Relaxed surfaces of PtRuSbTe3 (P21)

Miller indices refer to the conventional cell with roughly a = 6.5 Å, b = 6.5 Å, c = 6.5 Å, beta = 90.2°. A slab's termination, or an adsorbate's site, needn't be the most stable one. Unless it was free, the lattice is the bulk crystal's, which may come from another functional.

A (001) slab (4 Pt, 4 Ru, 4 Sb and 12 Te atoms), relaxed in r2SCAN+rVV10:
24
Lattice="6.4436 0 0 0 6.5103 0 0 0 25.8741" pbc="T T F"
Te 2.361 4.212 7.218
Te 0.85 0.983 7.263
Ru 3.12 0.027 8.199
Pt 0.001 3.329 8.206
Te 5.547 5.744 8.697
Sb 3.974 2.473 8.822
Sb 2.452 5.595 10.454
Te 0.922 2.364 10.558
Ru 3.218 3.214 11.323
Pt 0.03 6.45 11.316
Te 3.975 0.789 12.13
Te 5.59 4 12.078
Te 2.455 4.044 13.744
Te 0.84 0.745 13.796
Pt 6.4 3.194 14.558
Ru 3.211 6.469 14.551
Te 5.508 5.62 15.316
Sb 3.978 2.34 15.42
Sb 2.456 5.728 17.052
Te 0.882 2.488 17.177
Pt 6.429 0.073 17.668
Ru 3.31 3.282 17.676
Te 5.58 4.238 18.611
Te 4.069 0.957 18.656

A (010) slab (4 Pt, 4 Ru, 4 Sb and 12 Te atoms), relaxed in r2SCAN+rVV10 with the first 12 atoms held:
24
Lattice="6.4436 0 0 -0.0137 6.5166 0 0 0 25.8875" pbc="T T F"
Te 5.535 2.444 10.481
Te 2.448 4.048 10.465
Ru 3.206 1.619 11.303
Pt 6.409 4.913 11.323
Te 0.877 0.84 12.124
Sb 3.965 5.761 12.167
Te 3.982 2.469 13.72
Te 0.895 4.073 13.736
Pt 0.021 1.603 14.578
Ru 3.224 4.898 14.558
Sb 2.465 0.755 15.422
Te 5.553 5.677 15.379
Te 4.14 2.346 7.162
Te 1.031 3.851 7.237
Pt 0.102 1.555 8.176
Ru 3.262 4.724 8.184
Te 5.677 5.604 8.694
Sb 2.537 0.694 8.841
Te 2.576 3.998 17.089
Te 5.713 2.348 17.179
Ru 3.296 1.494 17.677
Pt 0.105 4.852 17.677
Te 1.075 0.63 18.637
Sb 4.226 5.73 18.661

A (100) slab (4 Pt, 4 Ru, 4 Sb and 12 Te atoms), relaxed in r2SCAN+rVV10 with the first 12 atoms held:
24
Lattice="6.5103 0 0 0 6.5166 0 0 0 25.7543" pbc="T T F"
Te 2.4 2.474 10.57
Sb 0.847 5.766 10.58
Ru 6.493 1.625 11.348
Ru 3.238 4.905 11.323
Sb 4.102 0.764 12.09
Te 5.655 4.056 12.101
Te 0.804 0.851 13.678
Te 2.416 4.084 13.654
Pt 3.258 1.617 14.533
Pt 0.002 4.927 14.581
Te 4.059 5.692 15.436
Te 5.671 2.459 15.46
Te 2.261 3.7 7.083
Te 0.989 0.482 7.178
Pt 3.208 1.437 8.229
Pt 0.085 4.713 8.262
Te 5.708 2.224 8.855
Te 4.064 5.494 8.863
Sb 0.85 5.733 17.128
Te 2.417 2.438 17.188
Ru 6.445 1.651 17.638
Ru 3.293 4.864 17.61
Sb 4.241 0.594 18.416
Te 5.641 3.967 18.602
